Relaxed surfaces of TaBBe (C2/m)

Miller indices refer to the conventional cell with roughly a = 11.7 Å, b = 3.3 Å, c = 6.5 Å, beta = 106.2°. A slab's termination, or an adsorbate's site, needn't be the most stable one. Unless it was free, the lattice is the bulk crystal's, which may come from another functional.

A (112) slab (20 B, 20 Be and 20 Ta atoms), relaxed in r2SCAN:
60
Lattice="6.0544 0 0 0 9.2021 0 0 0 24.1893" pbc="T T F"
Be 2.784 2.832 7.383
Be 5.834 4.066 7.362
B 2.782 7.301 7.548
B 5.789 8.835 7.579
Ta 3.769 0.583 7.949
Ta 0.756 6.305 7.93
Be 1.544 8.624 7.903
Ta 0.615 1.714 7.987
Ta 3.656 5.21 7.962
Be 4.59 7.466 7.974
B 4.561 2.852 8.075
B 1.545 4.073 8.127
Be 1.964 0.566 9.613
Be 4.97 1.764 9.64
B 1.957 5.136 9.574
B 4.991 6.328 9.551
Ta 5.878 4.019 9.935
Ta 2.792 2.9 9.952
Ta 2.863 7.461 9.972
Ta 5.82 8.627 9.984
B 3.698 0.57 10.312
B 0.676 1.746 10.334
Be 3.698 5.178 10.326
Be 0.656 6.294 10.307
B 1.069 2.844 11.691
B 4.099 4.022 11.732
Be 1.093 7.499 11.785
Be 4.113 8.643 11.761
Ta 1.924 0.586 12.088
Ta 5.004 1.715 12.101
Ta 1.978 5.162 12.096
Ta 4.951 6.342 12.094
Be 2.815 2.86 12.429
Be 5.836 4.005 12.404
B 2.829 7.482 12.458
B 5.86 8.659 12.498
B 0.198 0.555 13.855
B 3.231 1.731 13.878
Be 0.218 5.209 13.883
Be 3.231 6.326 13.863
Ta 1.109 2.876 14.206
Ta 4.066 4.042 14.217
Ta 4.137 8.603 14.237
Ta 1.051 7.485 14.255
Be 1.959 0.538 14.55
Be 4.965 1.735 14.577
B 1.937 5.175 14.639
B 4.972 6.367 14.616
B 5.384 7.43 16.063
B 2.368 8.651 16.114
Ta 0.259 0.588 16.203
Ta 3.16 1.718 16.24
Be 2.339 4.037 16.215
Ta 3.273 6.294 16.227
Be 5.384 2.879 16.286
Ta 0.119 5.198 16.26
B 1.14 2.668 16.611
B 4.147 4.202 16.641
Be 1.095 7.437 16.827
Be 4.145 8.671 16.806

A (31-2) slab (20 B, 20 Be and 20 Ta atoms), relaxed in r2SCAN:
60
Lattice="7.6047 0 0 2.0355 7.3255 0 0 0 24.1515" pbc="T T F"
Be 1.563 2.023 7.302
Be 4.641 2.744 7.338
B 6.245 5.552 7.567
B 1.945 6.287 7.562
Ta 6.741 1.54 7.882
Ta 8.469 4.303 7.908
Be 7.763 6.615 7.944
Be 1.207 0.168 8.034
Ta 3.662 0.526 7.952
B 6.075 3.897 7.965
Ta 3.978 5.196 7.971
B 2.944 2.978 8.119
B 5.376 0.45 9.529
Be 7.06 3.261 9.555
Be 2.581 4.123 9.601
B 4.284 6.858 9.587
Ta 1.566 1.887 9.93
Ta 4.635 2.81 9.912
Ta 6.373 5.583 9.968
Ta 1.89 6.492 9.979
Be 3.652 0.581 10.325
Be 6.722 1.483 10.316
B 8.451 4.274 10.279
B 3.975 5.223 10.274
B 7.754 0.812 11.738
B 3.26 1.761 11.716
Be 4.992 4.547 11.709
Be 8.104 5.434 11.728
Ta 5.377 0.459 12.098
Ta 7.091 3.21 12.089
Ta 2.55 4.115 12.063
Ta 4.263 6.867 12.054
Be 1.536 1.892 12.424
Be 4.648 2.779 12.442
B 6.38 5.564 12.436
B 1.886 6.513 12.414
Be 2.918 5.842 13.835
Be 5.988 6.744 13.826
B 5.666 2.103 13.877
B 1.19 3.051 13.873
Ta 7.75 0.834 14.172
Ta 3.267 1.742 14.184
Ta 5.005 4.515 14.239
Ta 8.075 5.439 14.222
B 5.356 0.467 14.565
Be 7.059 3.202 14.55
Be 2.58 4.065 14.597
B 4.264 6.875 14.623
B 6.696 4.348 16.032
Be 8.434 7.157 16.117
Be 1.877 0.71 16.207
Ta 5.662 2.13 16.181
Ta 1.172 3.022 16.243
B 3.565 3.428 16.186
Ta 5.979 6.8 16.199
Ta 2.899 5.785 16.269
B 7.695 1.039 16.59
B 3.395 1.774 16.585
Be 4.999 4.581 16.814
Be 8.077 5.303 16.85

A (201) slab (12 B, 12 Be and 12 Ta atoms), relaxed in r2SCAN:
36
Lattice="3.2539 0 0 -1.627 9.8747 0 0 0 24.9099" pbc="T T F"
Be 1.627 6.887 7.327
Be 1.627 3.059 7.564
Ta 0 5.037 7.748
B 1.627 1.138 8.08
B 0 7.402 8.105
Ta 1.627 9.39 8.192
B 1.627 4.186 9.247
Ta 0 2.258 9.374
B 1.627 0.428 9.656
Be 0 8.433 9.702
Ta 1.627 6.536 9.89
Be 0 4.677 10.092
Be 1.627 1.526 11.147
Ta 1.627 9.535 11.3
Be 0 7.601 11.48
B 0 5.736 11.65
Ta 1.627 3.935 11.774
B 0 2.028 11.914
B 0 8.689 12.996
Ta 1.627 6.782 13.136
B 0 4.981 13.26
Be 0 3.116 13.43
Ta 1.627 1.182 13.61
Be 1.627 9.191 13.763
Be 0 6.04 14.818
Ta 1.627 4.181 15.019
Be 0 2.284 15.208
B 0 0.414 15.253
Ta 0 8.459 15.536
B 1.627 6.531 15.663
Ta 1.627 1.327 16.718
B 0 3.315 16.805
B 1.627 9.579 16.83
Ta 0 5.68 17.162
Be 1.627 7.658 17.346
Be 1.627 3.83 17.583

A (11-2) slab (20 B, 20 Be and 20 Ta atoms), relaxed in r2SCAN:
60
Lattice="6.0544 0 0 2.5568 8.5114 0 0 0 25.3087" pbc="T T F"
Be 4.115 3.589 7.434
Be 6.607 7.067 7.39
B 8.274 7.9 7.515
B 2.467 2.717 7.552
Ta 2.313 5.32 7.579
Ta 4.112 1.068 7.655
Be 3.703 7.134 8.336
Be 7.071 3.514 8.417
Ta 1.063 1.067 8.601
B 5.345 2.782 8.639
B 5.41 7.832 8.638
Ta 5.392 5.314 8.718
B 7.535 4.945 9.727
Be 3.227 0.719 9.807
B 4.966 1.455 9.76
Ta 3.255 3.204 9.827
Be 3.21 5.685 9.777
Ta 7.488 7.444 9.798
Be 6.27 0.73 10.89
B 1.93 1.448 10.908
Ta 6.233 3.193 10.875
B 4.507 4.943 10.935
Be 6.259 5.656 10.938
Ta 4.536 7.451 10.924
B 4.105 3.586 12.039
Ta 4.073 1.068 12.089
Be 2.36 2.849 12.076
Ta 2.386 5.321 12.102
B 6.662 7.086 12.074
Be 2.338 7.779 12.117
Ta 1.107 1.064 13.22
Be 5.399 2.864 13.191
B 1.075 3.557 13.235
Ta 5.351 5.322 13.206
Be 5.377 7.794 13.233
B 3.632 7.057 13.27
B 3.25 0.684 14.4
Be 4.964 1.402 14.418
Ta 3.201 3.192 14.385
Be 7.532 4.987 14.371
B 3.23 5.7 14.374
Ta 7.558 7.45 14.434
B 0.214 0.676 15.549
Be 1.953 1.413 15.502
Ta 6.303 3.2 15.511
Be 4.527 4.958 15.531
Ta 4.482 7.439 15.482
B 6.256 5.698 15.581
Ta 2.345 5.329 16.59
Ta 4.117 1.065 16.708
B 2.327 2.811 16.671
B 2.392 7.862 16.669
Be 6.72 7.129 16.892
Be 4.034 3.509 16.973
Ta 1.068 1.063 17.654
Ta 5.424 5.323 17.73
B 5.517 2.743 17.794
B 5.269 7.926 17.757
Be 1.13 3.576 17.918
Be 3.622 7.054 17.875

A (20-1) slab (12 B, 12 Be and 12 Ta atoms), relaxed in r2SCAN:
36
Lattice="3.2539 0 0 1.627 7.4269 0 0 0 28.9771" pbc="T T F"
Be 3.254 3.006 7.315
B 3.254 0.031 8.156
Ta 1.627 4.714 8.164
Be 3.254 6.578 8.404
Ta 1.627 1.6 8.762
B 3.254 3.404 9.27
B 3.254 5.126 9.813
Be 3.254 1.993 10.537
Ta 1.627 6.932 10.477
B 1.627 1.278 11.109
Ta 1.627 3.75 11.099
Be 3.254 5.483 11.693
Be 3.254 7.328 12.358
Ta 3.254 1.634 12.996
B 3.254 4.11 12.958
Be 1.627 3.404 13.565
Ta 1.627 5.876 13.588
B 1.627 0.277 14.192
B 1.627 1.963 14.785
Ta 3.254 3.79 15.389
Be 3.254 6.263 15.412
Ta 3.254 0.606 15.982
B 1.627 5.557 16.019
Be 1.627 2.339 16.62
Be 1.627 4.184 17.284
B 1.627 0.962 17.868
Ta 3.254 5.917 17.878
Be 3.254 0.247 18.441
Ta 3.254 2.735 18.5
B 1.627 4.541 19.165
B 1.627 6.263 19.707
Ta 1.627 0.64 20.215
Be 1.627 3.089 20.574
B 3.254 2.209 20.821
Ta 3.254 4.953 20.813
Be 1.627 6.661 21.662

A (101) slab (20 B, 20 Be and 20 Ta atoms), relaxed in r2SCAN:
60
Lattice="3.2539 0 0 0 14.8564 0 0 0 26.6244" pbc="T T F"
Be 0 2.441 7.311
B 1.627 9.685 7.72
Be 0 5.459 7.908
Ta 1.627 0.533 8.192
Ta 0 8.153 8.175
B 1.627 12.831 8.213
Be 0 13.59 8.462
B 1.627 6.214 8.561
Ta 1.627 3.77 8.8
Ta 0 11.121 8.751
Be 0 1.964 9.315
B 1.627 9.402 9.406
B 0 0.167 9.909
Be 1.627 7.589 9.883
Ta 0 5.802 10.526
Ta 1.627 13.294 10.547
B 0 3.367 10.555
Be 1.627 10.816 10.594
Ta 1.627 1.562 11.147
Be 1.627 4.064 11.191
Ta 0 9.054 11.188
B 0 11.503 11.163
B 0 14.684 11.691
Be 1.627 7.224 11.811
B 1.627 5.464 12.439
Be 0 12.914 12.358
Be 0 1.233 12.974
Ta 0 3.738 13.007
B 1.627 8.651 13.029
Ta 1.627 11.103 13.04
B 1.627 1.931 13.596
Ta 0 6.844 13.618
Ta 1.627 14.335 13.584
Be 0 9.349 13.651
B 1.627 5.118 14.185
Be 0 12.524 14.267
Be 1.627 3.358 14.813
B 0 10.755 14.933
Ta 0 1.528 15.436
Be 1.627 6.518 15.434
Ta 1.627 9.02 15.477
B 0 13.935 15.462
Be 1.627 14.622 16.03
Ta 0 4.78 16.099
B 0 7.215 16.069
Ta 1.627 12.145 16.078
Be 1.627 2.993 16.742
B 0 10.415 16.716
B 1.627 1.18 17.218
Be 0 8.618 17.31
Ta 1.627 6.812 17.824
Ta 0 14.317 17.873
B 1.627 4.368 18.063
Be 0 11.849 18.162
Ta 0 2.429 18.449
Ta 1.627 10.049 18.432
B 1.627 12.607 18.411
Be 0 5.123 18.717
B 1.627 0.897 18.904
Be 0 8.141 19.314

A (310) slab (20 B, 20 Be and 20 Ta atoms), relaxed in r2SCAN:
60
Lattice="6.5058 0 0 1.6275 7.4285 0 0 0 26.5554" pbc="T T F"
Be 4.027 6.517 7.362
B 7.355 6.767 7.61
Be 3.995 3.695 7.857
Ta 4.084 0.889 8.143
Ta 0.805 0.961 8.147
B 0.885 3.493 8.163
B 2.402 2.805 8.503
Be 5.718 2.8 8.476
Ta 5.811 5.297 8.706
Ta 2.333 5.269 8.762
B 4.065 7.041 9.247
Be 7.331 7.053 9.404
Be 2.44 1.395 9.869
B 5.683 1.426 9.855
Ta 0.821 3.172 10.533
Ta 4.054 3.158 10.484
Be 4.04 5.653 10.49
B 7.353 5.616 10.578
B 2.407 4.947 11.118
Ta 5.7 7.426 11.129
Be 5.72 4.922 11.158
Ta 2.431 7.397 11.154
B 2.444 1.772 11.717
Be 5.69 1.759 11.726
Be 2.444 3.531 12.358
B 5.684 3.518 12.366
B 5.733 0.332 12.982
Be 2.406 0.371 12.959
Ta 4.048 5.286 12.992
Ta 7.343 5.31 12.976
Ta 0.79 2.119 13.58
Ta 4.085 2.142 13.564
B 2.401 7.096 13.573
Be 5.727 7.057 13.596
B 2.45 3.91 14.189
Be 5.689 3.898 14.198
Be 2.444 5.67 14.829
B 5.689 5.656 14.838
Ta 2.433 0.003 15.427
Ta 5.702 0.031 15.401
Be 2.413 2.506 15.397
B 5.726 2.482 15.437
B 0.78 1.813 15.977
Ta 7.312 4.256 16.022
Be 4.094 1.776 16.065
Ta 4.079 4.271 16.071
B 2.45 6.002 16.7
Be 5.693 6.033 16.686
Be 0.802 0.376 17.151
B 4.068 0.387 17.308
Ta 2.322 2.132 17.849
Ta 5.8 2.159 17.793
Be 2.415 4.628 18.08
B 5.732 4.623 18.053
B 7.248 3.936 18.393
Ta 4.05 6.54 18.412
Ta 7.328 6.468 18.408
Be 4.138 3.733 18.699
B 0.778 0.662 18.945
Be 4.107 0.911 19.194
